Relaxed crystal structures

TiV2SnH2 (Ama2), relaxed in r2SCAN:
{"group": "Ama2", "cell": {"a": 5.141, "b": 7.342, "c": 7.189}, "sites": [["Ti", "4b", 0.25, 0.1234, 0], ["V", "4a", 0, 0, 0.3618], ["V", "4b", 0.25, 0.3761, 0.2396], ["Sn", "4b", 0.25, 0.2518, 0.6157], ["H", "4a", 0, 0, 0.8583], ["H", "4b", 0.25, 0.3807, 0.9895]]}

Ti4H (Pm-3m), relaxed in r2SCAN:
{"group": "Pm-3m", "cell": {"a": 4.133}, "sites": [["Ti", "1a", 0, 0, 0], ["Ti", "3c", 0, 0.5, 0.5], ["H", "1b", 0.5, 0.5, 0.5]]}

Ti7AlH2 (P4/mmm), relaxed in r2SCAN:
{"group": "P4/mmm", "cell": {"a": 4.074, "c": 8.339}, "sites": [["Al", "1a", 0, 0, 0], ["Ti", "1c", 0.5, 0.5, 0], ["Ti", "1b", 0, 0, 0.5], ["Ti", "1d", 0.5, 0.5, 0.5], ["Ti", "4i", 0, 0.5, 0.2474], ["H", "2h", 0.5, 0.5, 0.2438]]}

Ti6Al2H (P-3m1), relaxed in r2SCAN:
{"group": "P-3m1", "cell": {"a": 5.775, "c": 4.624}, "sites": [["Ti", "6i", 0.8275, 0.1725, 0.2477], ["Al", "2d", "1/3", "2/3", 0.2515], ["H", "1a", 0, 0, 0]]}

Ti7SnH2 (Fm-3m), relaxed in r2SCAN:
{"group": "Fm-3m", "cell": {"a": 8.286}, "sites": [["Sn", "4a", 0, 0, 0], ["Ti", "4b", 0.5, 0.5, 0.5], ["Ti", "24d", 0, 0.25, 0.25], ["H", "8c", 0.25, 0.25, 0.25]]}

Ti7AlH2 (Fm-3m), relaxed in r2SCAN:
{"group": "Fm-3m", "cell": {"a": 8.204}, "sites": [["Al", "4a", 0, 0, 0], ["Ti", "4b", 0.5, 0.5, 0.5], ["Ti", "24d", 0, 0.25, 0.25], ["H", "8c", 0.25, 0.25, 0.25]]}

Ti6Al2H (Fm-3m), relaxed in r2SCAN:
{"group": "Fm-3m", "cell": {"a": 8.106}, "sites": [["H", "4a", 0, 0, 0], ["Al", "8c", 0.25, 0.25, 0.25], ["Ti", "24e", 0.251, 0, 0]]}

Ti13Al3H4 (Im-3m), relaxed in r2SCAN:
{"group": "Im-3m", "cell": {"a": 8.166}, "sites": [["Ti", "2a", 0, 0, 0], ["Al", "6b", 0, 0.5, 0.5], ["Ti", "24h", 0, 0.2502, 0.2502], ["H", "8c", 0.25, 0.25, 0.25]]}
